Relaxed structures from a DFT study of these cases:
- dichlorobis(cyclopentadienyl)hafnium adsorbed on a full inhibitor layer of acetylacetone (enol) (bound by Hacac → C5H7O2* + ½ H2; 2.7 per nm²) on bare W(110)
- the reaction HfCp2Cl2 → Hf(C5H5)2Cl* + Cl* (HfCp2Cl2 = dichlorobis(cyclopentadienyl)hafnium) at a full inhibitor layer of acetylacetone (enol) (bound by Hacac → C5H7O2* + ½ H2; 2.7 per nm²) on bare W(110)
- the reaction [C5H7O2]* + HfCp2Cl2 → Cl* + [C5H7O2]Hf(C5H5)2Cl* (HfCp2Cl2 = dichlorobis(cyclopentadienyl)hafnium) at a full inhibitor layer of acetylacetone (enol) (bound by Hacac → C5H7O2* + ½ H2; 2.7 per nm²) on bare W(110)
- the reaction HfCp2Cl2 → C10H9Cl2Hf* + H* (by C-H scission; HfCp2Cl2 = dichlorobis(cyclopentadienyl)hafnium) at a full inhibitor layer of acetylacetone (enol) (bound by Hacac → C5H7O2* + ½ H2; 2.7 per nm²) on bare W(110)
- dichlorobis(cyclopentadienyl)hafnium adsorbed on a full inhibitor layer of acetylacetone (enol) (bound by Hacac → C5H7O2* + ½ H2; 2.7 per nm²), less one molecule per cell, on bare W(110)

They can include metastable forms and reference structures, such as a clean host or a free molecule. Learned potentials proposed many of the starting structures, and made any amorphous part.

A slab (C30Cl2H38HfO8W84), relaxed in r2SCAN+rVV10 with the first 42 atoms held:
163
Lattice="12.9382 0 0 -5.9863 11.47 0 0 0 30" pbc="T T F"
W 3.862 0.273 6
W 11.586 0.819 6
W 6.373 1.365 6
W 1.159 1.912 6
W 8.883 2.458 6
W 3.669 3.004 6
W -1.545 3.55 6
W 6.179 4.096 6
W 0.965 4.643 6
W 8.69 5.189 6
W 3.476 5.735 6
W -1.738 6.281 6
W 5.986 6.827 6
W 0.772 7.374 6
W 8.497 7.92 6
W 3.283 8.466 6
W -1.931 9.012 6
W 5.793 9.558 6
W 0.579 10.104 6
W -4.635 10.651 6
W 3.09 11.197 6
W 0 0 8.235
W 7.724 0.546 8.235
W 2.51 1.092 8.235
W 10.235 1.639 8.235
W 5.021 2.185 8.235
W -0.193 2.731 8.235
W 7.531 3.277 8.235
W 2.317 3.823 8.235
W 10.042 4.37 8.235
W 4.828 4.916 8.235
W -0.386 5.462 8.235
W 7.338 6.008 8.235
W 2.124 6.554 8.235
W -3.09 7.101 8.235
W 4.635 7.647 8.235
W -0.579 8.193 8.235
W 7.145 8.739 8.235
W 1.931 9.285 8.235
W -3.283 9.832 8.235
W 4.441 10.378 8.235
W -0.772 10.924 8.235
W 8.668 5.19 10.445
W 0.753 7.373 10.431
W -1.92 8.997 10.449
W 5.781 9.563 10.438
W 3.84 0.277 10.465
W 11.599 0.827 10.451
W 6.367 1.347 10.516
W 1.152 1.893 10.502
W 8.86 2.457 10.465
W 3.655 3.007 10.47
W -1.541 3.531 10.497
W 6.162 4.064 10.492
W 0.945 4.642 10.464
W 3.476 5.714 10.51
W -1.752 6.257 10.463
W 5.98 6.82 10.467
W 8.517 7.923 10.49
W 3.267 8.443 10.459
W 0.599 10.116 10.484
W -4.637 10.632 10.519
W 3.102 11.188 10.451
W 4.439 10.301 12.532
W 2.518 1.032 12.622
W 7.558 3.256 12.635
W -0.386 5.465 12.626
W 7.357 5.964 12.593
W 2.061 6.568 12.641
W -0.571 8.145 12.56
W 7.863 0.513 12.705
W 10.209 1.598 12.655
W -0.134 2.775 12.73
W 2.267 3.783 12.715
W 9.982 4.362 12.674
W 4.915 4.954 12.718
W -3.092 7.091 12.675
W 4.671 7.622 12.675
W 7.052 8.695 12.65
W 1.893 9.278 12.675
W -3.16 9.787 12.73
W -0.812 10.887 12.651
W 4.98 2.107 12.808
W 6.905 11.385 12.829
O 11.995 1.489 14.147
O 7.511 1.903 14.25
O 4.127 3.726 14.158
O -0.623 4.196 14.292
O 4.526 6.391 14.336
O -3.534 8.418 14.316
O 1.49 10.649 14.317
O -3.618 11.167 14.272
C 2.356 5.307 14.615
C 3.144 6.553 14.623
C 8.019 8.416 14.637
C 5.51 0.579 14.744
C 10.694 1.63 14.731
C 6.159 1.902 14.695
C 10.23 3.002 14.742
C -1.996 4.273 14.686
C 0.107 10.709 14.653
C 2.845 3.926 14.766
C 7.412 9.723 14.804
C -4.957 11.07 14.76
H 9.27 3.078 15.246
H 1.416 5.406 15.155
H 7.857 6.331 15.18
H 4.593 0.576 15.329
H -0.023 8.69 15.372
H 6.497 9.676 15.386
H 4.64 11.114 15.513
H -1.803 6.214 15.586
C 7.625 7.326 15.592
H 3.365 8.47 15.578
H 6.303 3.803 15.698
C -0.287 9.702 15.699
C 10.334 0.659 15.804
H 0.865 1.48 15.796
C -2.164 5.215 15.847
H 6.556 7.359 15.802
C 2.95 7.48 15.79
H 9.249 0.659 15.927
C 6.082 2.758 15.93
H -1.365 9.73 15.865
C 0.852 0.415 16.009
H 2.946 2.204 16.037
H 1.889 7.595 16.013
C 2.674 3.259 16.087
H 9.72 5.292 16.116
H 5.105 2.713 16.4
H 1.629 3.333 16.388
H 12.847 0.169 16.494
H 8.18 7.421 16.534
H 0.233 9.905 16.646
H 1.663 0.18 16.71
H 6.825 2.396 16.653
H -1.605 4.851 16.72
H 3.467 7.074 16.668
H 10.8 0.898 16.767
H 3.286 3.756 16.85
Cl 5.263 9.334 17.944
Cl 5.594 5.68 18.126
H 8.204 8.975 18.32
H 8.399 6.331 18.691
H 2.581 7.079 18.846
C 7.991 8.442 19.233
C 8.091 7.055 19.428
Hf 5.626 7.6 19.56
C 3.129 7.267 19.757
H 3.103 9.483 19.897
C 3.405 8.535 20.312
H 3.723 5.225 20.406
C 7.489 9.02 20.429
C 3.733 6.289 20.581
H 7.283 10.068 20.584
C 7.644 6.759 20.742
H 7.591 5.777 21.186
C 7.305 7.983 21.368
C 4.211 8.35 21.455
C 4.408 6.95 21.626
H 4.592 9.131 22.095
H 4.968 6.478 22.417
H 6.947 8.1 22.378

A slab (C30Cl2H38HfO8W84), relaxed in r2SCAN+rVV10 with the first 42 atoms held:
163
Lattice="12.9382 0 0 -5.9863 11.47 0 0 0 30" pbc="T T F"
W 3.862 0.273 6
W 11.586 0.819 6
W 6.373 1.365 6
W 1.159 1.912 6
W 8.883 2.458 6
W 3.669 3.004 6
W -1.545 3.55 6
W 6.179 4.096 6
W 0.965 4.643 6
W 8.69 5.189 6
W 3.476 5.735 6
W -1.738 6.281 6
W 5.986 6.827 6
W 0.772 7.374 6
W 8.497 7.92 6
W 3.283 8.466 6
W -1.931 9.012 6
W 5.793 9.558 6
W 0.579 10.104 6
W -4.635 10.651 6
W 3.09 11.197 6
W 0 0 8.235
W 7.724 0.546 8.235
W 2.51 1.092 8.235
W 10.235 1.639 8.235
W 5.021 2.185 8.235
W -0.193 2.731 8.235
W 7.531 3.277 8.235
W 2.317 3.823 8.235
W 10.042 4.37 8.235
W 4.828 4.916 8.235
W -0.386 5.462 8.235
W 7.338 6.008 8.235
W 2.124 6.554 8.235
W -3.09 7.101 8.235
W 4.635 7.647 8.235
W -0.579 8.193 8.235
W 7.145 8.739 8.235
W 1.931 9.285 8.235
W -3.283 9.832 8.235
W 4.441 10.378 8.235
W -0.772 10.924 8.235
W 8.668 5.189 10.445
W 0.753 7.374 10.429
W -1.92 8.998 10.447
W 5.782 9.563 10.438
W 3.842 0.278 10.465
W 11.598 0.827 10.452
W 6.367 1.348 10.517
W 1.153 1.891 10.5
W 8.861 2.457 10.466
W 3.656 3.007 10.468
W -1.542 3.53 10.497
W 6.162 4.065 10.494
W 0.945 4.639 10.464
W 3.476 5.713 10.509
W -1.753 6.257 10.464
W 5.981 6.82 10.467
W 8.517 7.923 10.491
W 3.268 8.442 10.46
W 0.599 10.117 10.483
W -4.637 10.631 10.519
W 3.102 11.187 10.451
W 4.438 10.301 12.533
W 2.521 1.033 12.622
W 7.559 3.259 12.635
W -0.386 5.467 12.622
W 7.355 5.966 12.595
W 2.055 6.564 12.637
W -0.57 8.148 12.557
W 7.862 0.513 12.707
W 10.207 1.599 12.657
W -0.134 2.768 12.73
W 2.266 3.775 12.711
W 9.979 4.362 12.678
W 4.911 4.963 12.724
W -3.091 7.09 12.676
W 4.672 7.626 12.67
W 7.052 8.692 12.655
W 1.893 9.279 12.677
W -3.156 9.788 12.727
W -0.81 10.89 12.652
W 4.978 2.111 12.811
W 6.908 11.384 12.829
O 11.996 1.485 14.15
O 7.509 1.906 14.248
O 4.125 3.73 14.159
O -0.631 4.191 14.276
O 4.48 6.41 14.342
O -3.52 8.422 14.314
O 1.488 10.65 14.324
O -3.608 11.169 14.271
C 2.329 5.284 14.614
C 3.09 6.545 14.617
C 8.037 8.414 14.643
C 5.508 0.585 14.747
C 10.695 1.625 14.732
C 6.158 1.907 14.699
C 10.228 2.997 14.745
C -1.999 4.269 14.69
C 0.104 10.714 14.655
C 2.841 3.914 14.766
C 7.424 9.721 14.793
C -4.949 11.073 14.754
H 1.385 5.364 15.149
H 9.269 3.071 15.249
H 8.006 6.351 15.234
H 4.591 0.582 15.333
H -0.041 8.694 15.37
H 6.509 9.681 15.374
H 3.215 8.478 15.544
H 4.635 11.108 15.502
H -1.798 6.206 15.595
C 7.664 7.325 15.61
H 6.299 3.81 15.703
H 6.585 7.258 15.736
C -0.3 9.708 15.698
C 10.334 0.652 15.803
H 0.871 1.478 15.799
C 2.848 7.472 15.774
H 9.25 0.656 15.929
C 6.084 2.763 15.935
C -2.144 5.202 15.86
H -1.377 9.741 15.863
C 0.856 0.412 16.007
H 2.955 2.191 16.037
H 1.779 7.542 15.979
C 2.677 3.244 16.086
H 9.752 5.269 16.168
H 5.111 2.712 16.411
H 1.633 3.313 16.392
H 12.848 0.168 16.486
H 8.133 7.481 16.592
H 0.217 9.908 16.648
H 1.661 0.171 16.712
H 6.833 2.404 16.652
H -1.555 4.836 16.712
H 3.362 7.095 16.666
H 5.24 8.555 16.748
H 10.804 0.883 16.767
H 3.288 3.746 16.847
C 5.156 9.124 17.659
H 2.978 9.543 17.748
C 3.953 9.616 18.206
Cl 5.43 6.048 18.288
H 7.242 9.147 18.434
C 6.208 9.434 18.548
H 2.2 6.214 18.697
C 4.266 10.255 19.436
H 1.663 8.675 19.613
C 5.656 10.147 19.64
C 2.503 6.619 19.65
Hf 4.701 7.814 19.749
C 2.234 7.918 20.126
H 3.563 10.744 20.094
H 6.2 10.498 20.502
H 3.658 4.94 20.552
C 3.265 5.94 20.638
Cl 6.457 7.638 21.37
C 2.856 8.058 21.393
C 3.466 6.821 21.714
H 2.84 8.939 22.018
H 4.04 6.615 22.602

A slab (C30Cl2H38HfO8W84), relaxed in r2SCAN+rVV10 with the first 42 atoms held:
163
Lattice="12.9382 0 0 -5.9863 11.47 0 0 0 30" pbc="T T F"
W 3.862 0.273 6
W 11.586 0.819 6
W 6.373 1.365 6
W 1.159 1.912 6
W 8.883 2.458 6
W 3.669 3.004 6
W -1.545 3.55 6
W 6.179 4.096 6
W 0.965 4.643 6
W 8.69 5.189 6
W 3.476 5.735 6
W -1.738 6.281 6
W 5.986 6.827 6
W 0.772 7.374 6
W 8.497 7.92 6
W 3.283 8.466 6
W -1.931 9.012 6
W 5.793 9.558 6
W 0.579 10.104 6
W -4.635 10.651 6
W 3.09 11.197 6
W 0 0 8.235
W 7.724 0.546 8.235
W 2.51 1.092 8.235
W 10.235 1.639 8.235
W 5.021 2.185 8.235
W -0.193 2.731 8.235
W 7.531 3.277 8.235
W 2.317 3.823 8.235
W 10.042 4.37 8.235
W 4.828 4.916 8.235
W -0.386 5.462 8.235
W 7.338 6.008 8.235
W 2.124 6.554 8.235
W -3.09 7.101 8.235
W 4.635 7.647 8.235
W -0.579 8.193 8.235
W 7.145 8.739 8.235
W 1.931 9.285 8.235
W -3.283 9.832 8.235
W 4.441 10.378 8.235
W -0.772 10.924 8.235
W 11.588 0.818 10.435
W 0.961 4.655 10.425
W 0.75 7.374 10.441
W 3.839 0.28 10.463
W 6.37 1.347 10.526
W 1.151 1.906 10.497
W 8.876 2.461 10.488
W 3.655 3.016 10.467
W -1.557 3.531 10.47
W 6.157 4.062 10.485
W 8.682 5.19 10.463
W 3.472 5.721 10.509
W -1.755 6.258 10.474
W 5.983 6.824 10.467
W 8.508 7.925 10.483
W 3.266 8.456 10.456
W -1.923 8.992 10.464
W 5.785 9.559 10.452
W 0.588 10.111 10.489
W -4.635 10.627 10.503
W 3.101 11.207 10.469
W 4.422 10.3 12.542
W 2.544 1.066 12.604
W -0.143 2.794 12.617
W 7.551 3.261 12.62
W -0.439 5.399 12.573
W 7.344 5.959 12.584
W 2.116 6.594 12.626
W -0.551 8.179 12.607
W 7.847 0.528 12.708
W 4.896 4.946 12.704
W -3.135 7.081 12.697
W 4.661 7.619 12.699
W 7.056 8.682 12.658
W 1.87 9.271 12.663
W -3.205 9.807 12.723
W -0.834 10.865 12.67
W 10.284 1.623 12.778
W 4.948 2.099 12.814
W 2.208 3.856 12.751
W 9.969 4.305 12.769
W 6.917 11.399 12.783
O 12.086 1.47 13.88
O 4.061 3.748 14.142
O 7.353 1.93 14.204
O -3.624 8.467 14.28
O 1.422 10.667 14.299
O -3.684 11.198 14.25
O 4.629 6.374 14.366
C 2.383 5.413 14.604
C 3.262 6.604 14.627
Cl -1.223 6.761 14.561
C 5.42 0.572 14.742
C 6.036 1.903 14.72
C 7.957 8.469 14.686
C 0.051 10.712 14.689
H 4.779 10.721 14.704
C -5.019 11.11 14.75
C 2.804 4.004 14.779
O 9.821 4.245 14.769
C 7.367 9.768 14.844
C 9.915 1.254 14.878
H 1.466 5.58 15.17
H 4.497 0.54 15.319
H 7.94 6.402 15.268
H 6.445 9.729 15.415
H 3.151 10.813 15.413
C 4.117 11.323 15.371
H 0.867 1.586 15.631
H 3.651 8.467 15.622
H 0.153 8.799 15.641
H 6.175 3.796 15.731
C 7.63 7.379 15.667
C 9.717 3.562 15.844
C 3.094 7.543 15.791
C -0.239 9.796 15.842
C 0.75 0.546 15.924
C 9.754 2.166 15.912
H 6.557 7.339 15.857
H 2.041 7.799 15.919
C 5.983 2.744 15.965
H -1.314 9.708 16.007
H 2.863 2.296 16.063
C 2.627 3.36 16.107
H 12.678 0.428 16.314
H 1.584 3.472 16.407
H 4.577 11.267 16.366
H 5.019 2.67 16.459
H 8.165 7.537 16.614
H 1.463 0.304 16.723
H 6.755 2.391 16.659
H 3.46 7.069 16.712
H 0.233 10.178 16.758
H 9.706 1.777 16.931
H 3.248 3.844 16.87
C 9.545 4.383 17.084
H 8.571 4.881 17.054
H -2.632 5.167 17.116
H -0.575 6.9 17.18
H -0.732 3.11 17.692
H 9.597 3.771 17.983
C -0.352 6.997 18.232
H 1.67 7.947 18.249
H 1.74 2.407 18.499
C -0.338 3.198 18.695
C 0.805 7.607 18.796
C 0.948 2.775 19.132
H -2.198 6.228 19.222
C -1.218 6.668 19.313
Cl 3.143 5.357 19.397
Hf 0.757 5.237 19.491
C -1.045 3.642 19.849
H -2.062 3.994 19.874
C 0.667 7.619 20.197
C 1.044 2.986 20.518
C -0.576 7.023 20.528
H 1.408 7.968 20.9
C -0.177 3.549 20.973
H 1.925 2.817 21.119
H -0.979 6.903 21.521
H -0.431 3.782 21.996

A slab (C30Cl2H38HfO8W84, net moment 1 μB), relaxed in r2SCAN+rVV10 with the first 42 atoms held:
163
Lattice="12.9382 0 0 -5.9863 11.47 0 0 0 30" pbc="T T F"
W 3.862 0.273 6
W 11.586 0.819 6
W 6.373 1.365 6
W 1.159 1.912 6
W 8.883 2.458 6
W 3.669 3.004 6
W -1.545 3.55 6
W 6.179 4.096 6
W 0.965 4.643 6
W 8.69 5.189 6
W 3.476 5.735 6
W -1.738 6.281 6
W 5.986 6.827 6
W 0.772 7.374 6
W 8.497 7.92 6
W 3.283 8.466 6
W -1.931 9.012 6
W 5.793 9.558 6
W 0.579 10.104 6
W -4.635 10.651 6
W 3.09 11.197 6
W 0 0 8.235
W 7.724 0.546 8.235
W 2.51 1.092 8.235
W 10.235 1.639 8.235
W 5.021 2.185 8.235
W -0.193 2.731 8.235
W 7.531 3.277 8.235
W 2.317 3.823 8.235
W 10.042 4.37 8.235
W 4.828 4.916 8.235
W -0.386 5.462 8.235
W 7.338 6.008 8.235
W 2.124 6.554 8.235
W -3.09 7.101 8.235
W 4.635 7.647 8.235
W -0.579 8.193 8.235
W 7.145 8.739 8.235
W 1.931 9.285 8.235
W -3.283 9.832 8.235
W 4.441 10.378 8.235
W -0.772 10.924 8.235
W 11.588 0.818 10.435
W 0.961 4.655 10.424
W 0.75 7.374 10.442
W 3.839 0.28 10.463
W 6.37 1.347 10.526
W 1.151 1.906 10.497
W 8.876 2.461 10.488
W 3.655 3.016 10.466
W -1.557 3.532 10.47
W 6.157 4.063 10.485
W 8.682 5.19 10.464
W 3.472 5.721 10.509
W -1.756 6.258 10.474
W 5.984 6.824 10.468
W 8.507 7.925 10.483
W 3.266 8.456 10.455
W -1.923 8.991 10.465
W 5.785 9.559 10.452
W 0.588 10.111 10.489
W -4.635 10.627 10.503
W 3.101 11.206 10.467
W 4.423 10.302 12.542
W 2.542 1.066 12.604
W -0.143 2.793 12.617
W 7.551 3.261 12.62
W -0.439 5.399 12.572
W 7.345 5.959 12.585
W 2.115 6.595 12.626
W -0.55 8.177 12.608
W 7.846 0.528 12.706
W 4.896 4.945 12.703
W -3.136 7.081 12.699
W 4.66 7.619 12.7
W 7.056 8.683 12.658
W 1.87 9.271 12.661
W -3.206 9.806 12.723
W -0.835 10.864 12.669
W 10.283 1.623 12.776
W 4.947 2.098 12.814
W 2.207 3.858 12.751
W 9.969 4.305 12.77
W 6.917 11.4 12.784
O 12.085 1.472 13.882
O 4.06 3.747 14.139
O 7.351 1.929 14.202
O -3.69 11.199 14.247
O -3.626 8.468 14.279
O 1.419 10.666 14.296
O 4.63 6.372 14.365
C 2.383 5.412 14.603
C 3.263 6.602 14.628
Cl -1.234 6.756 14.559
C 5.419 0.57 14.744
C 6.033 1.901 14.72
C 7.956 8.468 14.687
C 0.049 10.71 14.687
H 4.777 10.719 14.698
C 2.803 4.003 14.779
O 9.821 4.239 14.768
C 7.365 9.766 14.846
C -5.023 11.109 14.752
C 9.911 1.251 14.876
H 1.466 5.58 15.169
H 4.497 0.539 15.322
H 7.943 6.401 15.268
H 6.443 9.726 15.417
H 3.149 10.808 15.408
C 4.114 11.32 15.366
H 0.863 1.585 15.634
H 3.655 8.464 15.625
H 0.151 8.794 15.633
H 6.172 3.796 15.728
C 7.63 7.376 15.667
C 9.714 3.556 15.844
C 3.095 7.54 15.793
C -0.24 9.791 15.838
C 0.748 0.545 15.927
C 9.746 2.16 15.911
H 6.557 7.333 15.856
H 2.043 7.798 15.921
C 5.981 2.745 15.963
H -1.315 9.702 16.004
H 2.861 2.293 16.059
C 2.626 3.358 16.105
H 12.677 0.426 16.319
H 1.584 3.47 16.408
H 4.575 11.261 16.361
H 5.018 2.671 16.459
H 8.163 7.535 16.614
H 1.461 0.303 16.725
H 6.753 2.393 16.657
H 3.46 7.064 16.713
H 0.231 10.169 16.755
H 9.695 1.77 16.929
H 3.246 3.84 16.868
C 9.546 4.378 17.084
H 8.573 4.877 17.056
H -2.629 5.16 17.116
H -0.589 6.906 17.204
H -0.738 3.106 17.707
H 9.598 3.765 17.982
C -0.367 7.01 18.255
H 1.658 7.949 18.265
H 1.733 2.403 18.511
C -0.347 3.183 18.712
C 0.794 7.612 18.815
C 0.94 2.766 19.145
H -2.208 6.237 19.245
C -1.229 6.678 19.335
Cl 3.141 5.348 19.359
Hf 0.754 5.234 19.512
C -1.054 3.624 19.865
H -2.072 3.976 19.889
C 0.659 7.621 20.217
C 1.035 2.973 20.533
C -0.585 7.032 20.548
H 1.402 7.969 20.92
C -0.19 3.525 20.988
H 1.914 2.803 21.135
H -0.984 6.906 21.543
H -0.442 3.762 22.01

A slab (C30Cl2H38HfO8W84, net moment 1 μB), relaxed in r2SCAN+rVV10 with the first 42 atoms held:
163
Lattice="12.9382 0 0 -5.9863 11.47 0 0 0 30" pbc="T T F"
W 3.862 0.273 6
W 11.586 0.819 6
W 6.373 1.365 6
W 1.159 1.912 6
W 8.883 2.458 6
W 3.669 3.004 6
W -1.545 3.55 6
W 6.179 4.096 6
W 0.965 4.643 6
W 8.69 5.189 6
W 3.476 5.735 6
W -1.738 6.281 6
W 5.986 6.827 6
W 0.772 7.374 6
W 8.497 7.92 6
W 3.283 8.466 6
W -1.931 9.012 6
W 5.793 9.558 6
W 0.579 10.104 6
W -4.635 10.651 6
W 3.09 11.197 6
W 0 0 8.235
W 7.724 0.546 8.235
W 2.51 1.092 8.235
W 10.235 1.639 8.235
W 5.021 2.185 8.235
W -0.193 2.731 8.235
W 7.531 3.277 8.235
W 2.317 3.823 8.235
W 10.042 4.37 8.235
W 4.828 4.916 8.235
W -0.386 5.462 8.235
W 7.338 6.008 8.235
W 2.124 6.554 8.235
W -3.09 7.101 8.235
W 4.635 7.647 8.235
W -0.579 8.193 8.235
W 7.145 8.739 8.235
W 1.931 9.285 8.235
W -3.283 9.832 8.235
W 4.441 10.378 8.235
W -0.772 10.924 8.235
W 0.946 4.655 10.436
W -1.744 6.278 10.449
W 0.755 7.372 10.431
W 3.279 8.445 10.436
W -1.929 9 10.445
W 5.786 9.559 10.446
W 3.842 0.305 10.472
W 11.571 0.826 10.455
W 6.374 1.349 10.515
W 1.149 1.9 10.499
W 8.855 2.434 10.536
W 3.662 3.023 10.511
W -1.563 3.536 10.506
W 6.169 4.053 10.471
W 8.69 5.18 10.472
W 3.47 5.716 10.498
W 5.987 6.819 10.458
W 8.515 7.928 10.478
W 0.596 10.105 10.455
W -4.642 10.64 10.514
W 3.094 11.193 10.482
W -0.392 5.527 12.572
W 7.36 5.973 12.558
W 2.114 6.542 12.645
W -0.588 8.154 12.596
W 1.887 9.236 12.613
W 4.401 10.259 12.568
W -0.824 10.812 12.576
W 2.547 1.066 12.652
W -0.158 2.797 12.673
W 7.522 3.245 12.665
W 2.238 3.81 12.709
W 10.058 4.449 12.685
W 4.966 4.884 12.708
W -3.124 7.106 12.679
W 4.666 7.583 12.675
W 7.063 8.704 12.656
W -3.22 9.821 12.704
W 7.784 0.403 12.829
W 10.246 1.526 12.802
W 6.864 11.447 12.779
W 5 2.125 12.893
O 11.954 1.47 13.915
O 9.241 3.087 14.034
O 6.792 1.742 14.106
O 4.437 3.747 14.315
O 4.722 6.336 14.315
O -3.559 8.487 14.308
O -3.623 11.219 14.291
O 1.428 10.314 14.381
C 9.468 0.562 14.516
H 4.207 9.844 14.532
C 2.534 5.259 14.556
C 3.345 6.512 14.589
C 3.085 3.887 14.719
Cl -1.038 4.386 14.677
C 8.004 8.517 14.671
C 0.078 10.175 14.664
C -4.987 11.173 14.694
C 7.387 9.821 14.768
C -0.689 11.354 14.802
C 5.607 1.321 14.853
H -0.086 7.989 14.941
H 1.639 5.357 15.17
C 4.006 10.767 15.151
H -1.671 11.184 15.238
H 6.472 9.776 15.347
C 9.007 2.787 15.367
H 8.026 6.509 15.386
C -0.305 8.95 15.45
C 9.127 1.471 15.596
H 0.827 1.625 15.636
C 7.638 7.484 15.698
H -1.364 8.979 15.704
H 4.936 10.984 15.682
H 7.657 4.363 15.843
C 3.181 7.346 15.829
H 6.555 7.399 15.794
H 3.788 8.247 15.761
C 0.742 0.573 15.893
H 3.281 10.36 15.863
H 2.951 2.141 15.951
C 2.77 3.212 16.012
H 2.141 7.632 15.981
C 5.655 1.928 16.229
H 5.67 3.017 16.199
C 8.573 3.901 16.23
H 12.675 0.414 16.281
H 1.723 3.386 16.255
H 9.342 4.679 16.28
H 0.292 8.923 16.371
H 8.959 1.086 16.601
H 1.46 0.331 16.687
H 6.556 1.568 16.739
H 3.507 6.774 16.705
H 8.069 7.734 16.676
H 4.795 1.605 16.812
H 3.372 3.64 16.823
H -2.412 7.011 16.756
H 10.953 2.72 17.218
H 8.373 3.527 17.234
C -2.365 6.95 17.834
H 0.578 2.632 18.014
C 11.314 2.917 18.217
Cl 1.208 5.744 18.242
H 8.825 5.666 18.337
H -0.585 8.19 18.352
C -0.273 2.827 18.648
C 9.668 6.25 18.671
C -1.42 7.592 18.677
Hf -1.021 5.186 18.902
C 10.529 3.217 19.364
H 9.458 3.341 19.387
C -0.223 3.099 20.029
C -2.877 6.44 20.013
C -1.723 7.26 20.024
C -1.542 3.353 20.478
H 0.671 3.15 20.633
H 9.58 6.013 20.88
H -1.19 7.598 20.899
H -1.835 3.581 21.491

A slab (C30Cl2H38HfO8W84), relaxed in r2SCAN+rVV10 with the first 42 atoms held:
163
Lattice="12.9382 0 0 -5.9863 11.47 0 0 0 30" pbc="T T F"
W 3.862 0.273 6
W 11.586 0.819 6
W 6.373 1.365 6
W 1.159 1.912 6
W 8.883 2.458 6
W 3.669 3.004 6
W -1.545 3.55 6
W 6.179 4.096 6
W 0.965 4.643 6
W 8.69 5.189 6
W 3.476 5.735 6
W -1.738 6.281 6
W 5.986 6.827 6
W 0.772 7.374 6
W 8.497 7.92 6
W 3.283 8.466 6
W -1.931 9.012 6
W 5.793 9.558 6
W 0.579 10.104 6
W -4.635 10.651 6
W 3.09 11.197 6
W 0 0 8.235
W 7.724 0.546 8.235
W 2.51 1.092 8.235
W 10.235 1.639 8.235
W 5.021 2.185 8.235
W -0.193 2.731 8.235
W 7.531 3.277 8.235
W 2.317 3.823 8.235
W 10.042 4.37 8.235
W 4.828 4.916 8.235
W -0.386 5.462 8.235
W 7.338 6.008 8.235
W 2.124 6.554 8.235
W -3.09 7.101 8.235
W 4.635 7.647 8.235
W -0.579 8.193 8.235
W 7.145 8.739 8.235
W 1.931 9.285 8.235
W -3.283 9.832 8.235
W 4.441 10.378 8.235
W -0.772 10.924 8.235
W 11.602 0.826 10.443
W 8.675 5.183 10.442
W 0.752 7.382 10.45
W 5.784 9.557 10.45
W 3.105 11.174 10.436
W 3.844 0.278 10.468
W 6.37 1.342 10.497
W 1.149 1.898 10.494
W 8.867 2.467 10.453
W 3.644 3.009 10.472
W -1.539 3.539 10.495
W 6.162 4.071 10.457
W 0.942 4.646 10.472
W 3.468 5.715 10.495
W -1.737 6.28 10.487
W 5.977 6.834 10.46
W 8.519 7.922 10.478
W 3.264 8.444 10.453
W -1.911 9.008 10.478
W 0.572 10.091 10.52
W -4.631 10.629 10.507
W 4.432 10.275 12.539
W 7.864 0.519 12.633
W 2.502 1.042 12.626
W 10.212 1.571 12.596
W 7.531 3.252 12.645
W -0.408 5.451 12.621
W 7.345 5.927 12.554
W 4.988 2.134 12.727
W 2.256 3.779 12.733
W 9.966 4.348 12.697
W 4.905 4.936 12.658
W 2.112 6.517 12.653
W -3.119 7.068 12.665
W 4.661 7.6 12.685
W 7.046 8.709 12.698
W 1.902 9.271 12.659
W -3.203 9.833 12.684
W -0.808 10.879 12.734
W -0.136 2.777 12.755
W 6.923 11.422 12.799
W -0.638 8.157 12.861
H 1.12 7.877 13.701
O -3.948 8.433 14.048
O 4.226 3.69 14.146
O 12.033 1.444 14.152
O 7.672 1.905 14.238
O 1.461 10.757 14.207
O -0.754 4.192 14.298
O 4.712 6.321 14.338
O -3.567 11.18 14.305
C 5.52 0.822 14.563
C 6.33 2.072 14.586
C 2.496 5.294 14.603
C 3.344 6.516 14.606
C 10.71 1.507 14.677
C 10.193 2.845 14.71
C -2.132 4.158 14.707
C 7.733 8.532 14.71
C 0.147 10.927 14.749
C -4.913 11.182 14.749
C 2.962 3.901 14.76
C 7.298 9.916 14.796
C -1.002 7.942 15.036
H 4.662 0.874 15.232
H 9.228 2.859 15.197
H 1.612 5.403 15.219
H 7.711 6.512 15.374
H 6.394 9.987 15.392
H 4.588 10.953 15.379
H -2.597 9.468 15.51
H 6.534 3.963 15.613
H 3.718 8.399 15.563
C 10.327 0.498 15.709
H 1 1.644 15.688
H 0.373 6.361 15.703
H 9.244 0.529 15.836
C 6.265 2.925 15.829
H -2.361 6.04 15.761
C 3.177 7.468 15.759
C 7.487 7.512 15.767
C -2.493 4.975 15.913
H 2.127 7.723 15.905
C -1.981 8.656 15.86
C 0.921 0.594 15.955
C -0.332 7.135 15.951
H 3.097 2.221 16.086
C 2.829 3.277 16.108
H 9.393 4.791 16.137
H 6.435 7.526 16.052
C 0.202 10.519 16.186
H 5.284 2.913 16.286
H 0.507 9.479 16.287
H -0.04 0.438 16.438
H 6.988 2.518 16.548
H 1.8 3.37 16.456
H 8.119 7.682 16.647
H 1.711 0.345 16.675
H 10.798 0.681 16.683
H 3.567 7.021 16.68
H -0.746 10.673 16.693
H 0.963 11.145 16.668
H 3.465 3.799 16.833
H -1.901 4.652 16.781
C -1.955 8.245 17.155
C -0.849 7.299 17.313
H -1.069 6.337 17.818
H -2.568 8.643 17.954
Cl 2.293 9.238 18.556
Cl 1.779 5.533 18.701
Hf 0.667 7.587 18.927
H -2.332 7.179 19.818
H -1.419 9.697 19.981
C -1.418 7.491 20.297
C -0.937 8.82 20.388
C -0.471 6.641 20.912
H -0.53 5.566 20.98
C 0.298 8.793 21.074
H 0.929 9.644 21.275
C 0.597 7.446 21.384
H 1.489 7.089 21.876
